Crystal record: Mg3CdN2O (P4/mmm)

This crystal was built from Ca3BeN2O (P4/mmm; itself a constructed crystal) by replacing Ca by Mg, then replacing Be by Cd.

Method
The geometry is from r2SCAN (our DFT code, 500 eV cutoff) under symmetry constraints. Values from the hybrid HSE06 (our DFT code), PBEsol (our DFT code) and the machine-learned potential CHGNet 0.3.0 follow a separate relaxation.

Computing times, on virtual CPUs of a shared AMD EPYC server
Method | k-points | One run
r2SCAN (our DFT code) | 13×13×5 | 44 s on 1 CPU
PBEsol (our DFT code) | 13×13×5 | 39 s on 1 CPU
TM (VASP) | 13×13×5 | not given
r2SCAN (our DFT code, second run) | 13×13×5 | 27 s on 1 CPU
HSE06 (our DFT code) | 12×12×5 | 34 s on 6 CPUs
CHGNet 0.3.0 | n/a | under 1 s on 1 CPU
One run is the wall time to compute the 7-atom cell from scratch, at fixed geometry with those k-points, plus any analysis of its bands, orbitals and charges, which differs between methods.

Structure
The crystal is tetragonal, P4/mmm (No. 123), with a = 3.094 Å, c = 8.642 Å. Its sites are Cd 1b (0, 0, 1/2); N 2g (0, 0, 0.260); O 1c (1/2, 1/2, 0); Mg 1a (0, 0, 0), 2h (1/2, 1/2, 0.234).

Properties
Band gap (eV): r2SCAN gives 0.00, HSE06 gives 0.45, PBEsol gives 0.00
Formation energy (eV/atom): r2SCAN gives −1.114, HSE06 gives −0.949, PBEsol gives −1.015
Volume per atom (Å³): r2SCAN gives 11.82, HSE06 gives 11.82, PBEsol gives 11.77, CHGNet 0.3.0 gives 11.98
Bulk modulus (GPa): r2SCAN gives 123, HSE06 gives 125, PBEsol gives 119, CHGNet 0.3.0 gives 107
Harmonic-mean electron mass (m_e): HSE06 gives 0.371
Shear modulus (GPa): r2SCAN gives 63, HSE06 gives 61, PBEsol gives 61, CHGNet 0.3.0 gives 36
Debye temperature from elasticity (K): r2SCAN gives 537, HSE06 gives 533, PBEsol gives 529, CHGNet 0.3.0 gives 411

It has no band gap in r2SCAN.

Stability
At 0 K, PBEsol finds no imaginary vibration at the zone centre, though CHGNet 0.3.0 finds it unstable, with imaginary vibration at the zone centre (down to 55i cm⁻¹).